Relaxed structures from a DFT study of an adatom of Au on free-standing monolayer 1T-SnSe2

They can include metastable forms and reference structures, such as a clean host or a free molecule. Learned potentials proposed many of the starting structures, and made any amorphous part.

A slab (AuSe72Sn36, net moment 1 μB), relaxed in rev-vdW-DF2:
109
Lattice="23.0873 0 0 -11.5437 19.9942 0 0 0 19" pbc="T T F"
Se 2.135 1.235 7.757
Se 20.948 1.235 7.759
Se 11.542 17.528 7.757
Se 5.762 1.111 7.922
Se 9.625 1.117 7.891
Se 13.464 1.117 7.894
Se 17.326 1.11 7.928
Se 3.841 4.436 7.924
Se 7.693 4.442 7.896
Se 11.545 4.436 7.89
Se 15.396 4.441 7.9
Se 19.245 4.435 7.928
Se -0.001 4.468 7.946
Se -1.916 7.782 7.902
Se 1.914 7.783 7.902
Se 5.778 7.778 7.892
Se 9.614 7.779 7.888
Se 13.475 7.778 7.89
Se 17.308 7.776 7.894
Se -3.848 11.108 7.885
Se 0 11.103 7.887
Se 3.847 11.109 7.887
Se 7.697 11.102 7.892
Se 11.544 11.112 7.895
Se 15.389 11.1 7.89
Se -5.762 14.445 7.897
Se -1.928 14.443 7.885
Se 1.928 14.443 7.887
Se 5.761 14.446 7.901
Se 13.463 14.45 7.922
Se 9.623 14.45 7.924
Se -7.677 17.762 7.941
Se -3.847 17.763 7.897
Se 0.001 17.773 7.885
Se 3.847 17.763 7.902
Se 7.674 17.762 7.946
Sn -0.002 0.002 8.495
Sn 11.544 -0.002 9.489
Sn 5.787 3.341 9.518
Sn 9.624 3.336 9.495
Sn 13.464 3.336 9.498
Sn 17.301 3.341 9.524
Sn -3.857 6.693 9.512
Sn 0 6.706 9.528
Sn 3.857 6.693 9.51
Sn 7.701 6.667 9.494
Sn 11.544 6.665 9.49
Sn 15.387 6.667 9.498
Sn -5.77 9.999 9.489
Sn -1.926 10.007 9.492
Sn 1.925 10.007 9.492
Sn 5.77 9.999 9.489
Sn 9.62 9.992 9.494
Sn 13.467 9.992 9.494
Sn -7.677 13.308 9.506
Sn -3.841 13.324 9.488
Sn -0.001 13.33 9.482
Sn 3.84 13.324 9.492
Sn 7.676 13.308 9.51
Sn 11.543 13.313 9.517
Sn -5.738 16.643 9.52
Sn 5.737 16.642 9.527
Sn -1.916 16.659 9.489
Sn 1.915 16.659 9.492
Sn -3.819 19.989 9.507
Sn 3.819 19.989 9.512
Sn -1.935 3.407 9.567
Sn 1.935 3.407 9.564
Sn -9.562 16.616 9.562
Sn 9.561 16.615 9.564
Sn -7.627 19.968 9.562
Sn 7.626 19.967 9.567
Au 0.002 0 11.142
Se 3.838 2.216 11.116
Se 7.706 2.231 11.106
Se 11.543 2.219 11.093
Se 15.381 2.231 11.111
Se 19.25 2.216 11.121
Se -1.941 5.625 11.138
Se 1.941 5.625 11.136
Se 5.786 5.558 11.107
Se 9.619 5.554 11.093
Se 13.468 5.554 11.096
Se 17.302 5.559 11.111
Se -3.858 8.913 11.101
Se 0 8.919 11.109
Se 3.857 8.911 11.1
Se 7.694 8.888 11.092
Se 11.543 8.888 11.093
Se 15.394 8.889 11.093
Se -5.756 12.2 11.098
Se -1.925 12.22 11.09
Se 1.923 12.22 11.092
Se 5.755 12.199 11.1
Se 9.624 12.205 11.106
Se 13.464 12.206 11.105
Se -7.643 15.502 11.131
Se -3.822 15.537 11.103
Se 3.82 15.536 11.108
Se 7.644 15.501 11.136
Se -0.002 15.552 11.09
Se 11.544 15.563 11.115
Se -5.702 18.863 11.131
Se -1.899 18.879 11.098
Se 1.897 18.879 11.101
Se 5.702 18.863 11.138
Se 0.001 2.515 11.243
Se -9.363 18.736 11.241
Se 9.366 18.736 11.243

A slab (AuSe72Sn36, charge -1), relaxed in rev-vdW-DF2:
109
Lattice="23.0873 0 0 -11.5437 19.9942 0 0 0 19" pbc="T T F"
Se 2.164 1.249 7.753
Se 20.92 1.251 7.751
Se 11.543 17.494 7.753
Se 5.752 1.111 7.917
Se 9.633 1.117 7.879
Se 13.454 1.117 7.879
Se 17.335 1.111 7.917
Se 3.839 4.426 7.917
Se 7.69 4.44 7.883
Se 11.544 4.426 7.871
Se 15.397 4.44 7.882
Se 19.249 4.426 7.916
Se 0 4.463 7.941
Se -1.904 7.788 7.891
Se 1.905 7.788 7.892
Se 5.784 7.785 7.88
Se 9.605 7.784 7.871
Se 13.482 7.784 7.87
Se 17.303 7.785 7.878
Se -3.846 11.109 7.879
Se 0 11.099 7.882
Se 3.846 11.109 7.881
Se 7.694 11.093 7.88
Se 11.543 11.114 7.883
Se 15.393 11.093 7.878
Se -1.932 14.445 7.882
Se 1.932 14.445 7.883
Se -5.751 14.451 7.892
Se 5.751 14.451 7.893
Se 9.629 14.457 7.918
Se 13.457 14.458 7.918
Se -3.847 17.749 7.892
Se 3.847 17.749 7.893
Se -7.679 17.762 7.943
Se 0 17.77 7.881
Se 7.678 17.762 7.943
Sn 23.084 0 8.518
Sn 11.544 -0.001 9.479
Sn 5.784 3.339 9.51
Sn 9.623 3.335 9.479
Sn 13.465 3.335 9.479
Sn 17.303 3.34 9.509
Sn -3.855 6.686 9.497
Sn 0 6.699 9.518
Sn 3.855 6.685 9.498
Sn 7.699 6.666 9.48
Sn 11.544 6.665 9.469
Sn 15.388 6.666 9.478
Sn -5.771 9.998 9.478
Sn -1.926 10.003 9.484
Sn 1.926 10.003 9.485
Sn 5.771 9.997 9.48
Sn 9.62 9.994 9.48
Sn 13.467 9.994 9.479
Sn -7.681 13.313 9.498
Sn -3.844 13.325 9.484
Sn 0 13.329 9.478
Sn 3.844 13.325 9.486
Sn 7.681 13.313 9.5
Sn 11.544 13.315 9.511
Sn -5.742 16.645 9.519
Sn 5.742 16.645 9.52
Sn -1.918 16.66 9.485
Sn 1.918 16.66 9.486
Sn -3.826 19.99 9.498
Sn 3.826 19.99 9.498
Sn -1.934 3.392 9.558
Sn 1.934 3.391 9.555
Sn -9.573 16.624 9.559
Sn 9.573 16.623 9.558
Sn -7.639 19.973 9.557
Sn 7.639 19.973 9.558
Se 3.846 2.221 11.115
Se 7.71 2.245 11.097
Se 11.544 2.222 11.078
Se 15.377 2.245 11.097
Se 19.24 2.221 11.115
Se -1.933 5.618 11.127
Se 1.932 5.616 11.127
Se 5.799 5.555 11.097
Se 9.615 5.551 11.075
Se 13.473 5.551 11.075
Se 17.288 5.555 11.096
Se -3.859 8.914 11.089
Se 0 8.917 11.1
Se 3.859 8.913 11.09
Se 7.696 8.886 11.078
Se 11.544 8.892 11.075
Se 15.392 8.886 11.077
Se -5.754 12.195 11.089
Se -1.931 12.215 11.085
Se 1.93 12.215 11.086
Se 5.754 12.195 11.091
Se 9.633 12.195 11.098
Se 13.455 12.194 11.097
Se -7.644 15.511 11.128
Se -3.821 15.536 11.1
Se 3.821 15.536 11.101
Se 7.645 15.512 11.129
Se 0 15.559 11.086
Se 11.544 15.553 11.117
Se -5.712 18.859 11.127
Se -1.895 18.88 11.09
Se 1.894 18.88 11.09
Se 5.712 18.859 11.128
Se 0.002 2.522 11.247
Se -9.358 18.733 11.249
Se 9.358 18.732 11.249
Au -11.544 19.992 11.163
